Relaxed structures: Co(0001) on SrO(001) (rock salt structure)

The metal film is strained to fit the substrate, and the learned potential PET-MAD placed it. DFT then relaxed the substrate's upper half and the film's two nearest planes, with the rest of the film rigid.

The substrate's slab alone (24 O and 24 Sr atoms), relaxed in r2SCAN+rVV10:
48
Lattice="-7.2695 0 0 -3.6347 -10.9042 0 0 0 27.4728" pbc="T T F"
Sr -7.27 -7.27 5.5
Sr -3.635 -7.27 5.5
Sr -7.27 -3.635 5.5
Sr -3.635 -3.635 5.5
Sr -3.635 -0.001 5.5
Sr 0 -0.001 5.5
O -9.087 -9.088 5.555
O -5.452 -9.088 5.555
O -5.452 -5.453 5.555
O -1.817 -5.453 5.555
O -5.452 -1.818 5.555
O -1.817 -1.818 5.555
Sr -9.087 -9.087 8.036
Sr -5.452 -9.087 8.036
O -7.269 -7.269 8.036
O -3.635 -7.269 8.036
Sr -5.452 -5.452 8.036
Sr -1.817 -5.452 8.036
O -7.27 -3.635 8.036
O -3.635 -3.635 8.036
Sr -5.452 -1.817 8.036
Sr -1.817 -1.817 8.036
O -3.635 0 8.036
O 0 0 8.036
O -9.087 -9.087 10.644
O -5.452 -9.087 10.644
Sr -7.27 -7.27 10.616
Sr -3.635 -7.27 10.616
O -5.452 -5.452 10.644
O -1.817 -5.452 10.644
Sr -7.27 -3.635 10.616
Sr -3.635 -3.635 10.616
O -5.452 -1.818 10.644
O -1.817 -1.818 10.644
Sr -3.635 0 10.616
Sr 0 0 10.616
O -7.269 -7.27 13.1
O -3.635 -7.27 13.1
O -7.27 -3.635 13.1
O -3.635 -3.635 13.1
O -3.635 0 13.1
O 0 0 13.1
Sr -9.087 -9.087 13.16
Sr -5.452 -9.087 13.16
Sr -5.452 -5.452 13.16
Sr -1.818 -5.452 13.16
Sr -5.452 -1.818 13.16
Sr -1.817 -1.818 13.16

The strained film alone (60 Co atoms), relaxed in r2SCAN+rVV10:
60
Lattice="-7.2695 0 0 -3.6347 -10.9042 0 0 0 27.4728" pbc="T T F"
Co -8.289 -9.994 15.439
Co -5.866 -9.994 15.439
Co -3.443 -9.994 15.439
Co -9.501 -7.813 15.439
Co -7.078 -7.813 15.439
Co -4.654 -7.813 15.439
Co -8.289 -5.632 15.439
Co -5.866 -5.632 15.439
Co -3.443 -5.632 15.439
Co -7.078 -3.451 15.439
Co -4.655 -3.451 15.439
Co -2.231 -3.451 15.439
Co -5.866 -1.271 15.439
Co -3.443 -1.271 15.439
Co -1.02 -1.27 15.439
Co -9.501 -9.235 17.362
Co -7.078 -9.235 17.362
Co -4.655 -9.235 17.362
Co -8.29 -7.054 17.362
Co -5.866 -7.054 17.362
Co -3.443 -7.054 17.362
Co -7.078 -4.874 17.362
Co -4.655 -4.874 17.362
Co -2.232 -4.873 17.362
Co -5.866 -2.693 17.362
Co -3.443 -2.693 17.362
Co -1.02 -2.693 17.362
Co -7.078 -0.512 17.362
Co -4.655 -0.512 17.362
Co -2.232 -0.512 17.362
Co -8.291 -9.999 19.402
Co -5.868 -9.999 19.402
Co -3.445 -9.999 19.402
Co -9.503 -7.819 19.402
Co -7.08 -7.819 19.402
Co -4.657 -7.819 19.402
Co -8.291 -5.638 19.402
Co -5.868 -5.638 19.402
Co -3.445 -5.638 19.402
Co -7.08 -3.457 19.402
Co -4.657 -3.457 19.402
Co -2.233 -3.457 19.402
Co -5.868 -1.276 19.402
Co -3.445 -1.276 19.402
Co -1.022 -1.276 19.402
Co -9.503 -9.272 21.405
Co -7.08 -9.272 21.405
Co -4.657 -9.272 21.405
Co -8.291 -7.092 21.405
Co -5.868 -7.092 21.405
Co -3.445 -7.092 21.405
Co -7.08 -4.911 21.405
Co -4.657 -4.911 21.405
Co -2.233 -4.911 21.405
Co -5.868 -2.73 21.405
Co -3.445 -2.73 21.405
Co -1.022 -2.73 21.405
Co -7.08 -0.549 21.405
Co -4.657 -0.549 21.405
Co -2.233 -0.549 21.405
